Relaxed point defects in Pt2B (Pnnm)

Each is one defect in a periodic cell, named by the atoms that it adds and removes. Nearby atoms may have rearranged, and its site needn't be the most stable one. Unless it was free, the lattice is the bulk crystal's, which may come from another functional.

One interstitial H atom (B12HPt24), relaxed in r2SCAN with the lattice free:
37
Lattice="-0.0173 -11.3677 6.6344 -4.1958 17.0482 -9.9459 -0.0215 -22.7041 3.3711" pbc="T T T"
B -4.196 11.366 -6.66
Pt -3.178 7.568 -6.64
Pt -3.22 4.735 -4.963
B -2.175 8.5 -4.998
Pt -3.218 -0.901 -4.944
Pt -3.157 -9.433 -3.293
Pt -3.209 -3.794 -3.297
Pt -3.177 1.925 -3.302
Pt -3.231 -0.956 -1.668
Pt -1.079 0.898 -1.677
B -2.062 2.812 -1.676
Pt -3.236 -12.285 -1.613
B -2.145 -8.512 -1.631
Pt -3.257 -6.629 -1.641
B -2.152 -2.847 -1.647
Pt -3.227 -15.146 0.025
Pt -1.147 -13.312 0.03
Pt -3.185 -9.441 0.028
Pt -1.125 -7.565 0.009
Pt -1.136 -1.918 -0.005
B -0.048 -0.027 -0.011
Pt -1.048 -16.032 1.646
Pt -3.269 -18.04 1.719
B -2.231 -14.16 1.676
Pt -1.096 -10.413 1.688
B -2.151 -8.511 1.672
Pt -1.079 -4.75 1.656
H -2.445 -16.617 2.543
B -0.022 -17.021 3.338
Pt -1.146 -13.287 3.326
B -0.048 -11.392 3.321
Pt -1.12 -7.563 3.311
Pt -1.118 -18.929 3.363
Pt -1.111 -21.8 4.997
Pt -1.099 -16.11 4.986
B -0.068 -17.023 6.643
B -0.209 -22.768 6.68
